Relaxed point defects in Co2Sn3 (C2/c)

Each is one defect in a periodic cell, named by the atoms that it adds and removes. Nearby atoms may have rearranged, and its site needn't be the most stable one. Unless it was free, the lattice is the bulk crystal's, which may come from another functional.

One Co vacancy (Co31Sn48, net moment 0.1 μB), relaxed in r2SCAN:
79
Lattice="11.4159 0 -0.0537 -7.6505 0 11.8617 -3.8253 -11.249 5.9309" pbc="T T T"
Sn 2.743 -2.283 1.311
Sn 6.758 -2.28 1.603
Sn -0.921 -2.147 1.564
Co -1.106 -4.306 2.91
Co 4.605 -1.491 2.866
Co 2.971 -4.158 3.002
Co 8.672 -1.348 3.013
Sn 6.532 -6.186 4.272
Sn 0.82 -3.337 4.286
Sn 6.519 -0.548 4.257
Sn 2.834 -6.272 4.417
Sn 2.846 -0.653 4.414
Sn -2.869 -3.477 4.477
Sn -0.878 -6.173 4.603
Sn 4.842 -3.37 4.557
Sn -0.92 -0.44 4.598
Co 2.694 -4.158 5.832
Co 6.8 -9.882 5.909
Co 2.705 -9.78 5.858
Co -3.04 -7.018 5.899
Co -3.029 -1.336 5.865
Co 1.07 -7.09 5.979
Co 6.761 -4.316 5.959
Co 1.061 -1.445 5.96
Sn 4.621 -5.098 7.224
Sn -1.079 -2.283 7.22
Sn 4.73 -10.687 7.27
Sn -1.066 -7.864 7.264
Sn -2.704 -10.624 7.425
Sn 0.925 -10.61 7.409
Sn 0.925 -4.975 7.395
Sn 6.631 -2.186 7.36
Sn -4.803 -7.924 7.517
Sn 2.934 -7.906 7.54
Sn 2.923 -2.284 7.523
Sn -2.801 -5.114 7.573
Co 0.784 -7.088 8.816
Co -4.937 -4.274 8.844
Co 0.779 -1.473 8.799
Co -0.891 -9.775 8.937
Co 4.846 -6.944 8.928
Co -0.856 -4.137 8.935
Co 4.863 -1.355 8.917
Sn 2.706 -6.136 10.209
Sn -3.002 -3.331 10.209
Sn 2.718 -0.531 10.176
Sn -3.038 -9.055 10.261
Sn 4.705 -9.093 10.253
Sn -1.003 -6.26 10.356
Sn -6.693 -3.451 10.408
Sn -0.969 -0.639 10.374
Sn 1.011 -8.968 10.492
Sn -4.67 -6.185 10.488
Sn 1.012 -3.332 10.499
Sn -4.688 -0.53 10.523
Co -1.106 -9.792 11.78
Co -6.824 -6.97 11.778
Co -1.138 -4.136 11.762
Co -6.847 -1.32 11.811
Co 2.947 -9.925 11.875
Co -2.765 -7.126 11.903
Co 2.937 -4.24 11.897
Co -2.752 -1.47 11.911
Sn 0.794 -5.068 13.15
Sn 0.811 -10.735 13.16
Sn -4.916 -7.913 13.177
Sn -2.885 -10.599 13.343
Sn 2.811 -7.798 13.271
Sn -2.902 -4.997 13.312
Sn -6.59 -10.723 13.488
Sn -0.884 -7.898 13.452
Sn -6.615 -5.098 13.485
Co -8.726 -9.912 14.745
Co -3.045 -7.113 14.729
Co 1.04 -6.943 14.829
Co -4.676 -9.779 14.877
Sn 0.899 -9.062 16.199
Sn -6.815 -8.979 16.163
Sn -2.811 -8.979 16.43

One Sn vacancy (Co32Sn47, net moment 5.2 μB), relaxed in r2SCAN:
79
Lattice="11.4159 0 -0.0537 -7.6505 0 11.8617 -3.8253 -11.249 5.9309" pbc="T T T"
Sn 2.639 -2.082 1.398
Sn -0.907 -2.021 1.504
Sn 6.74 -2.337 1.618
Co -1.07 -4.25 2.878
Co 2.99 -4.127 2.943
Co 4.604 -1.496 2.864
Co 8.673 -1.343 3.001
Sn 0.857 -3.311 4.241
Sn 6.516 -0.515 4.245
Sn 6.536 -6.239 4.305
Sn 2.833 -6.231 4.396
Sn 8.532 -3.475 4.379
Sn 2.907 -0.577 4.406
Sn 4.877 -3.38 4.52
Sn -0.902 -6.144 4.627
Sn -0.897 -0.61 4.671
Co 2.712 -4.1 5.8
Co 2.629 -9.787 5.856
Co -3.028 -7.072 5.939
Co 6.777 -4.305 5.948
Co -3.051 -1.376 5.869
Co 6.724 -10.082 6.003
Co 1.07 -7.071 5.968
Co 1.092 -1.466 5.963
Sn 4.621 -5.054 7.221
Sn 4.485 -10.75 7.261
Co -2.76 -10.057 7.33
Sn -0.963 -8.059 7.331
Sn 0.919 -4.923 7.342
Sn -1.114 -2.307 7.251
Sn 0.764 -10.627 7.408
Sn 6.616 -2.191 7.37
Sn -4.832 -7.89 7.497
Sn 2.914 -7.889 7.545
Sn 2.958 -2.259 7.509
Sn -2.807 -5.144 7.589
Co -4.793 -10.208 8.691
Co 0.828 -6.999 8.793
Co 0.751 -1.522 8.785
Co 4.818 -6.895 8.924
Co -4.965 -4.25 8.886
Co -0.845 -4.154 8.941
Co 4.872 -1.293 8.922
Sn -2.869 -9.156 10.063
Sn 2.665 -0.55 10.085
Sn 2.712 -6.099 10.228
Sn -2.996 -3.385 10.238
Sn -6.618 -9.096 10.269
Sn -1.011 -6.295 10.301
Sn 0.952 -8.949 10.437
Sn -1.007 -0.659 10.353
Sn -4.684 -6.209 10.491
Sn 1.001 -3.354 10.525
Sn -6.717 -3.324 10.474
Sn -4.602 -0.551 10.475
Co 2.98 -9.876 11.817
Co -1.123 -9.812 11.785
Co -2.755 -7.254 11.815
Co -6.838 -7.014 11.767
Co -1.128 -4.211 11.776
Co 2.93 -4.23 11.938
Co -2.756 -1.499 11.92
Co -6.856 -0.862 11.858
Sn 0.835 -10.681 13.137
Sn -4.913 -7.953 13.149
Sn 0.798 -5.139 13.203
Sn -2.917 -10.63 13.323
Sn 2.802 -7.805 13.281
Sn -2.935 -5.074 13.254
Sn -6.612 -10.723 13.449
Sn -6.573 -5.087 13.429
Sn -0.909 -7.95 13.474
Co -8.729 -9.911 14.747
Co -3.053 -7.156 14.733
Co -4.695 -9.805 14.86
Co 1.022 -7.086 14.897
Sn -6.811 -8.923 16.108
Sn -2.836 -9.032 16.424
Sn -10.401 -9.223 16.466
